Relaxed structures from a DFT study of CH2NCH adsorbed on Ru/Si-terminated CsCl-type RuSi(110)

They can include metastable forms and reference structures, such as a clean host or a free molecule. Learned potentials proposed many of the starting structures, and made any amorphous part.

A slab (C2H3NRu32Si32), relaxed in rev-vdW-DF2 with the first 32 atoms held:
70
Lattice="10.1525 0 0 -3.3842 9.5719 0 0 0 22.5" pbc="T T F"
Ru 0.846 1.196 6
Si 3.384 1.196 6
Ru 5.922 1.196 6
Si 8.46 1.196 6
Si 0 3.59 6
Ru 2.538 3.59 6
Si 5.076 3.59 6
Ru 7.614 3.59 6
Ru -0.846 5.982 6
Si 1.692 5.982 6
Ru 4.23 5.982 6
Si 6.768 5.982 6
Si -1.692 8.375 6
Ru 0.846 8.375 6
Si 3.384 8.375 6
Ru 5.922 8.375 6
Si 0 0 8.072
Ru 2.538 0 8.072
Si 5.076 0 8.072
Ru 7.614 0 8.072
Ru -0.846 2.393 8.072
Si 1.692 2.393 8.072
Ru 4.23 2.393 8.072
Si 6.768 2.393 8.072
Si -1.692 4.786 8.072
Ru 0.846 4.786 8.072
Si 3.384 4.786 8.072
Ru 5.922 4.786 8.072
Ru -2.538 7.179 8.072
Si 0 7.179 8.072
Ru 2.538 7.179 8.072
Si 5.076 7.179 8.072
Ru 0.824 1.226 10.107
Ru 5.947 1.235 10.1
Ru 2.538 3.611 10.062
Ru 7.675 3.615 10.125
Ru -0.83 6.027 10.074
Ru 4.248 5.993 10.084
Ru 0.875 8.402 10.077
Ru 5.938 8.389 10.085
Si 3.361 1.168 10.151
Si 8.44 1.19 10.235
Si 0.007 3.602 10.173
Si 5.074 3.58 10.202
Si 1.689 5.993 10.157
Si 6.745 5.967 10.205
Si -1.703 8.357 10.164
Si 3.376 8.363 10.166
Ru 4.105 2.322 12.088
Ru 0.852 4.804 12.083
Ru 2.531 7.15 12.117
Ru 7.605 7.158 12.133
Ru -0.871 9.497 12.102
Ru 4.2 9.476 12.129
Ru -0.754 2.364 12.216
Ru 5.871 4.7 12.17
Si 3.377 4.754 12.239
Si 1.654 2.333 12.261
Si -1.655 4.878 12.286
Si 5.077 7.063 12.289
Si 0.01 7.157 12.311
Si 1.62 9.479 12.333
Si 6.746 9.557 12.259
Si 6.479 2.016 12.469
C 6.844 3.412 13.644
N 8.29 3.653 13.649
C -0.969 2.863 14.339
H 6.399 3.462 14.646
H -0.061 3.349 14.704
H 8.738 2.088 14.97

A slab (C2H3NRu32Si32), relaxed in rev-vdW-DF2 with the first 32 atoms held:
70
Lattice="10.1525 0 0 -3.3842 9.5719 0 0 0 22.5" pbc="T T F"
Ru 0.846 1.196 6
Si 3.384 1.196 6
Ru 5.922 1.196 6
Si 8.46 1.196 6
Si 0 3.59 6
Ru 2.538 3.59 6
Si 5.076 3.59 6
Ru 7.614 3.59 6
Ru -0.846 5.982 6
Si 1.692 5.982 6
Ru 4.23 5.982 6
Si 6.768 5.982 6
Si -1.692 8.375 6
Ru 0.846 8.375 6
Si 3.384 8.375 6
Ru 5.922 8.375 6
Si 0 0 8.072
Ru 2.538 0 8.072
Si 5.076 0 8.072
Ru 7.614 0 8.072
Ru -0.846 2.393 8.072
Si 1.692 2.393 8.072
Ru 4.23 2.393 8.072
Si 6.768 2.393 8.072
Si -1.692 4.786 8.072
Ru 0.846 4.786 8.072
Si 3.384 4.786 8.072
Ru 5.922 4.786 8.072
Ru -2.538 7.179 8.072
Si 0 7.179 8.072
Ru 2.538 7.179 8.072
Si 5.076 7.179 8.072
Ru 5.916 1.19 10.098
Ru 2.537 3.574 10.086
Ru 7.618 3.589 10.076
Ru -0.822 5.97 10.08
Ru 4.228 5.983 10.086
Ru 0.856 8.365 10.086
Ru 5.918 8.392 10.13
Ru 0.805 1.198 10.156
Si 3.386 1.194 10.174
Si 8.448 1.216 10.22
Si 0.005 3.608 10.185
Si 5.069 3.591 10.184
Si 1.703 5.985 10.175
Si 6.767 5.973 10.155
Si -1.667 8.36 10.172
Si 3.383 8.378 10.176
Ru 4.206 2.388 12.136
Ru 0.9 4.793 12.123
Ru 5.915 4.809 12.119
Ru 7.641 7.099 12.099
Ru 2.564 7.19 12.124
Ru -0.801 9.57 12.119
Ru 7.609 0.079 12.189
Si 1.657 2.382 12.22
Si 6.682 2.44 12.214
Ru 9.178 2.503 12.193
Si 0.004 7.174 12.249
Si 5.081 7.198 12.24
Si 5.129 0.015 12.316
Si -1.675 4.792 12.296
Si 3.409 4.789 12.252
Si -3.23 9.384 12.338
C 9.142 0.25 13.768
N 9.301 1.613 14.093
H 5.649 9.141 14.629
C 9.4 2.077 15.291
H -0.636 3.15 15.44
H 9.363 1.397 16.151

A slab (C2H3NRu32Si32), relaxed in rev-vdW-DF2 with the first 32 atoms held:
70
Lattice="10.1525 0 0 -3.3842 9.5719 0 0 0 22.5" pbc="T T F"
Ru 0.846 1.196 6
Si 3.384 1.196 6
Ru 5.922 1.196 6
Si 8.46 1.196 6
Si 0 3.59 6
Ru 2.538 3.59 6
Si 5.076 3.59 6
Ru 7.614 3.59 6
Ru -0.846 5.982 6
Si 1.692 5.982 6
Ru 4.23 5.982 6
Si 6.768 5.982 6
Si -1.692 8.375 6
Ru 0.846 8.375 6
Si 3.384 8.375 6
Ru 5.922 8.375 6
Si 0 0 8.072
Ru 2.538 0 8.072
Si 5.076 0 8.072
Ru 7.614 0 8.072
Ru -0.846 2.393 8.072
Si 1.692 2.393 8.072
Ru 4.23 2.393 8.072
Si 6.768 2.393 8.072
Si -1.692 4.786 8.072
Ru 0.846 4.786 8.072
Si 3.384 4.786 8.072
Ru 5.922 4.786 8.072
Ru -2.538 7.179 8.072
Si 0 7.179 8.072
Ru 2.538 7.179 8.072
Si 5.076 7.179 8.072
Ru 0.894 1.2 10.147
Ru 5.932 1.191 10.091
Ru 7.598 3.596 10.08
Ru -0.876 6.002 10.066
Ru 4.239 6.002 10.057
Ru 0.847 8.369 10.085
Ru 5.944 8.399 10.082
Si 3.392 1.149 10.203
Si 8.452 1.18 10.166
Si -0.051 3.617 10.153
Ru 2.568 3.593 10.191
Si 5.069 3.588 10.184
Si 1.692 5.981 10.163
Si 6.755 5.984 10.172
Si -1.701 8.355 10.185
Si 3.397 8.363 10.175
Ru 9.24 2.374 12.11
Ru 5.888 4.792 12.105
Ru 0.747 4.88 12.101
Ru 2.555 7.127 12.125
Ru 7.569 7.176 12.128
Ru 4.261 9.542 12.13
Ru 4.361 2.29 12.158
Si 1.452 2.557 12.166
Ru -0.745 9.505 12.217
Si 1.773 9.494 12.221
Si 0.048 0.011 12.259
Si 6.786 2.377 12.304
Si 8.408 4.761 12.278
Si 5.042 7.142 12.27
Si -0.022 7.221 12.302
Si 3.328 4.79 12.489
N 2.659 2.317 13.536
C 3.475 3.401 13.814
C 2.573 0.999 14.145
H 1.609 0.88 14.657
H 3.422 0.803 14.812
H 4.028 3.396 14.759

A slab (C2H3NRu32Si32), relaxed in rev-vdW-DF2 with the first 32 atoms held:
70
Lattice="10.1525 0 0 -3.3842 9.5719 0 0 0 22.5" pbc="T T F"
Ru 0.846 1.196 6
Si 3.384 1.196 6
Ru 5.922 1.196 6
Si 8.46 1.196 6
Si 0 3.59 6
Ru 2.538 3.59 6
Si 5.076 3.59 6
Ru 7.614 3.59 6
Ru -0.846 5.982 6
Si 1.692 5.982 6
Ru 4.23 5.982 6
Si 6.768 5.982 6
Si -1.692 8.375 6
Ru 0.846 8.375 6
Si 3.384 8.375 6
Ru 5.922 8.375 6
Si 0 0 8.072
Ru 2.538 0 8.072
Si 5.076 0 8.072
Ru 7.614 0 8.072
Ru -0.846 2.393 8.072
Si 1.692 2.393 8.072
Ru 4.23 2.393 8.072
Si 6.768 2.393 8.072
Si -1.692 4.786 8.072
Ru 0.846 4.786 8.072
Si 3.384 4.786 8.072
Ru 5.922 4.786 8.072
Ru -2.538 7.179 8.072
Si 0 7.179 8.072
Ru 2.538 7.179 8.072
Si 5.076 7.179 8.072
Ru 0.848 1.195 10.086
Ru 5.92 1.196 10.085
Ru 2.513 3.604 10.112
Ru 7.612 3.591 10.086
Ru -0.824 5.963 10.112
Ru 4.21 5.997 10.11
Ru 0.866 8.361 10.109
Ru 5.923 8.373 10.085
Si 3.384 1.198 10.181
Si 8.46 1.196 10.168
Si -0.015 3.569 10.178
Si 5.076 3.591 10.182
Si 1.695 5.986 10.247
Si 6.769 5.982 10.181
Si -1.691 8.375 10.182
Si 3.395 8.391 10.187
Ru 2.536 0.012 12.124
Ru 7.627 0.018 12.117
Ru 4.235 2.383 12.122
Ru 9.297 2.379 12.115
Ru 5.934 4.788 12.124
Ru 7.604 7.179 12.122
Ru 0.85 4.791 12.23
Si 3.415 4.766 12.249
Si -0.029 7.201 12.248
Ru 2.543 7.187 12.226
Si 1.692 2.402 12.26
Si 6.76 2.401 12.281
Si -1.683 4.789 12.26
Si 5.072 7.185 12.252
Si -3.373 9.566 12.281
Si 1.699 9.571 12.252
C 1.021 5.021 14.334
C 2.419 7.015 14.486
N 1.66 5.931 14.917
H 3.451 6.932 14.853
H 1.988 7.957 14.853
H 0.506 4.283 14.966

A slab (C2H3NRu32Si32), relaxed in rev-vdW-DF2 with the first 32 atoms held:
70
Lattice="10.1525 0 0 -3.3842 9.5719 0 0 0 22.5" pbc="T T F"
Ru 0.846 1.196 6
Si 3.384 1.196 6
Ru 5.922 1.196 6
Si 8.46 1.196 6
Si 0 3.59 6
Ru 2.538 3.59 6
Si 5.076 3.59 6
Ru 7.614 3.59 6
Ru -0.846 5.982 6
Si 1.692 5.982 6
Ru 4.23 5.982 6
Si 6.768 5.982 6
Si -1.692 8.375 6
Ru 0.846 8.375 6
Si 3.384 8.375 6
Ru 5.922 8.375 6
Si 0 0 8.072
Ru 2.538 0 8.072
Si 5.076 0 8.072
Ru 7.614 0 8.072
Ru -0.846 2.393 8.072
Si 1.692 2.393 8.072
Ru 4.23 2.393 8.072
Si 6.768 2.393 8.072
Si -1.692 4.786 8.072
Ru 0.846 4.786 8.072
Si 3.384 4.786 8.072
Ru 5.922 4.786 8.072
Ru -2.538 7.179 8.072
Si 0 7.179 8.072
Ru 2.538 7.179 8.072
Si 5.076 7.179 8.072
Ru 0.835 1.181 10.077
Ru 5.934 1.195 10.092
Ru 2.527 3.574 10.071
Ru 7.603 3.603 10.083
Ru -0.851 5.992 10.094
Ru 0.862 8.37 10.083
Ru 5.914 8.356 10.075
Si 3.375 1.193 10.159
Si 8.461 1.196 10.171
Si 0.001 3.583 10.164
Si 5.094 3.588 10.223
Si 1.677 5.993 10.212
Ru 4.195 5.955 10.185
Si 6.788 5.977 10.205
Si -1.691 8.379 10.176
Si 3.367 8.388 10.209
Ru 2.534 0.014 12.113
Ru 7.655 0.008 12.129
Ru 4.21 2.345 12.105
Ru -0.84 2.391 12.109
Ru 0.82 4.753 12.109
Ru -2.524 7.214 12.135
Si 5.135 7.221 12.117
Si 6.78 2.382 12.247
Ru 5.987 4.744 12.231
Si 0.04 0.053 12.305
Si 1.684 2.381 12.315
Si 3.308 4.658 12.305
Si 8.448 4.791 12.29
Si -0.02 7.191 12.266
Ru 2.446 7.224 12.252
Si 1.701 9.56 12.289
N 3.797 5.346 13.944
C 3.322 6.586 13.998
C 5.139 4.935 14.288
H 5.154 3.927 14.722
H 3.726 7.226 14.803
H 5.652 5.667 14.926
